Relaxed structures: Rh6SnSb

In Rh6SnSb, one Sn atom in 4 was replaced by As or In. All runs used one cell of 32 atoms, in which the atoms and the lattice relaxed.

Rh6SnSb (Fm-3m), relaxed in PBEsol:
{"group": "Fm-3m", "cell": {"a": 7.811}, "sites": [["Rh", "24d", 0, 0.25, 0.25], ["Sb", "4b", 0, 0, 0.5], ["Sn", "4a", 0, 0, 0]]}

Rh6SnSb (Fm-3m), relaxed in HSE06:
{"group": "Fm-3m", "cell": {"a": 7.81}, "sites": [["Rh", "24d", 0, 0.25, 0.25], ["Sb", "4b", 0, 0, 0.5], ["Sn", "4a", 0, 0, 0]]}

Rh6SnSb (Fm-3m), relaxed in HSE12s:
{"group": "Fm-3m", "cell": {"a": 7.786}, "sites": [["Rh", "24d", 0, 0.25, 0.25], ["Sb", "4b", 0, 0, 0.5], ["Sn", "4a", 0, 0, 0]]}

As substituting for Sn in Rh6SnSb (Fm-3m), 1 in 4, relaxed in r2SCAN:
{"group": "Pm-3m", "cell": {"a": 7.827}, "sites": [["As", "1a", 0, 0, 0], ["Rh", "12i", 0, 0.247, 0.247], ["Rh", "12j", 0.2489, 0.2489, 0.5], ["Sb", "1b", 0.5, 0.5, 0.5], ["Sb", "3d", 0, 0, 0.5], ["Sn", "3c", 0, 0.5, 0.5]]}

As substituting for Sn in Rh6SnSb (Fm-3m), 1 in 4, relaxed in PBEsol:
{"group": "Pm-3m", "cell": {"a": 7.788}, "sites": [["As", "1a", 0, 0, 0], ["Rh", "12i", 0, 0.2467, 0.2467], ["Rh", "12j", 0.2489, 0.2489, 0.5], ["Sb", "1b", 0.5, 0.5, 0.5], ["Sb", "3d", 0, 0, 0.5], ["Sn", "3c", 0, 0.5, 0.5]]}

As substituting for Sn in Rh6SnSb (Fm-3m), 1 in 4, relaxed in HSE06:
{"group": "Pm-3m", "cell": {"a": 7.785}, "sites": [["As", "1a", 0, 0, 0], ["Rh", "12i", 0, 0.2469, 0.2469], ["Rh", "12j", 0.2488, 0.2488, 0.5], ["Sb", "1b", 0.5, 0.5, 0.5], ["Sb", "3d", 0, 0, 0.5], ["Sn", "3c", 0, 0.5, 0.5]]}

In substituting for Sn in Rh6SnSb (Fm-3m), 1 in 4, relaxed in r2SCAN:
{"group": "Pm-3m", "cell": {"a": 7.85}, "sites": [["In", "1a", 0, 0, 0], ["Rh", "12i", 0, 0.2509, 0.2509], ["Rh", "12j", 0.2501, 0.2501, 0.5], ["Sb", "1b", 0.5, 0.5, 0.5], ["Sb", "3d", 0, 0, 0.5], ["Sn", "3c", 0, 0.5, 0.5]]}

In substituting for Sn in Rh6SnSb (Fm-3m), 1 in 4, relaxed in PBEsol:
{"group": "Pm-3m", "cell": {"a": 7.811}, "sites": [["In", "1a", 0, 0, 0], ["Rh", "12i", 0, 0.2508, 0.2508], ["Rh", "12j", 0.2501, 0.2501, 0.5], ["Sb", "1b", 0.5, 0.5, 0.5], ["Sb", "3d", 0, 0, 0.5], ["Sn", "3c", 0, 0.5, 0.5]]}

In substituting for Sn in Rh6SnSb (Fm-3m), 1 in 4, relaxed in HSE06:
{"group": "Pm-3m", "cell": {"a": 7.811}, "sites": [["In", "1a", 0, 0, 0], ["Rh", "12i", 0, 0.2511, 0.2511], ["Rh", "12j", 0.2501, 0.2501, 0.5], ["Sb", "1b", 0.5, 0.5, 0.5], ["Sb", "3d", 0, 0, 0.5], ["Sn", "3c", 0, 0.5, 0.5]]}

In substituting for Sn in Rh6SnSb (Fm-3m), 1 in 4, relaxed in HSE12s:
{"group": "Pm-3m", "cell": {"a": 7.787}, "sites": [["In", "1a", 0, 0, 0], ["Rh", "12i", 0, 0.2511, 0.2511], ["Rh", "12j", 0.2501, 0.2501, 0.5], ["Sb", "1b", 0.5, 0.5, 0.5], ["Sb", "3d", 0, 0, 0.5], ["Sn", "3c", 0, 0.5, 0.5]]}
